Relaxed structures from a DFT study of Si on Ta's site in TaN (P-6m2)

They can include metastable forms and reference structures, such as a clean host or a free molecule. Learned potentials proposed many of the starting structures, and made any amorphous part.

A periodic cell (N48SiTa47), relaxed in PBEsol:
96
Lattice="0 -10.1294 0 -8.7723 5.0647 0 0 0 -11.4834" pbc="T T T"
Si -7.31 2.532 -11.269
N -4.39 -5.912 -10.054
N -1.457 -5.904 -10.058
N -8.77 -3.383 -10.058
N -5.85 -3.383 -10.058
N -2.918 -3.375 -10.058
N -7.31 -0.839 -10.054
N -4.39 -0.84 -10.058
N -1.458 -0.847 -10.054
N -2.93 1.689 -10.058
N -7.31 -5.905 -9.978
N -0.003 -3.379 -9.978
N -5.844 1.686 -9.978
Ta -1.462 -7.597 -8.62
Ta -8.77 -5.062 -8.612
Ta -5.85 -5.062 -8.612
Ta -2.924 -5.065 -8.618
Ta -0.004 -5.065 -8.612
Ta -7.31 -2.533 -8.618
Ta -4.386 -2.533 -8.62
Ta -1.464 -2.536 -8.612
Ta -5.844 0 -8.612
Ta -2.924 0 -8.618
Ta -7.31 2.532 -8.584
Ta -4.384 2.529 -8.612
N 0 -8.441 -7.181
N -7.31 -5.905 -7.167
N -4.385 -5.909 -7.178
N -1.462 -5.91 -7.181
N -5.847 -3.376 -7.181
N -2.925 -3.376 -7.181
N -0.003 -3.379 -7.167
N -7.31 -0.845 -7.178
N -4.386 -0.845 -7.181
N -1.463 -0.844 -7.178
N -5.845 1.686 -7.167
N -2.923 1.688 -7.181
Ta -4.385 -7.596 -5.742
Ta -1.462 -7.597 -5.746
Ta -5.847 -5.064 -5.742
Ta -2.925 -5.065 -5.746
Ta 0 -5.066 -5.742
Ta -7.31 -2.532 -5.746
Ta -4.386 -2.533 -5.746
Ta -1.463 -2.532 -5.742
Ta -5.848 -0.002 -5.742
Ta -2.923 -0.001 -5.746
Ta -0.001 0 -5.742
Ta -7.31 2.532 -5.726
N 0 -8.438 -4.313
N -7.31 -5.907 -4.307
N -4.386 -5.909 -4.315
N -1.465 -5.911 -4.313
N -5.848 -3.373 -4.313
N -2.927 -3.379 -4.313
N -0.001 -3.378 -4.307
N -7.31 -0.845 -4.315
N -4.383 -0.846 -4.313
N -1.462 -0.844 -4.315
N -5.847 1.687 -4.307
N -2.921 1.686 -4.313
Ta -1.462 -7.597 -2.873
Ta -8.766 -5.057 -2.877
Ta -5.854 -5.057 -2.877
Ta -2.928 -5.067 -2.874
Ta -0.009 -5.064 -2.877
Ta -7.31 -2.528 -2.874
Ta -4.386 -2.533 -2.873
Ta -1.466 -2.541 -2.877
Ta -5.838 0.001 -2.877
Ta -2.92 -0.003 -2.874
Ta -4.382 2.523 -2.877
Ta -7.31 2.532 -2.84
N -7.31 -5.848 -1.526
N -0.053 -3.407 -1.526
N -5.795 1.658 -1.526
N 0 -8.439 -1.433
N -4.39 -5.912 -1.435
N -1.464 -5.91 -1.433
N -5.848 -3.375 -1.433
N -2.926 -3.378 -1.433
N -7.31 -0.839 -1.435
N -4.384 -0.845 -1.433
N -1.458 -0.847 -1.435
N -2.922 1.687 -1.433
Ta -1.462 -7.597 -0.004
Ta -5.869 -5.105 -0.009
Ta -2.923 -5.064 -0.005
Ta -7.31 -2.534 -0.005
Ta -4.386 -2.533 -0.004
Ta -1.416 -2.531 -0.009
Ta -8.748 0.039 -0.009
Ta -5.872 0.039 -0.009
Ta -2.925 0.001 -0.005
Ta -4.432 2.534 -0.009
Ta -8.751 5.024 -0.009
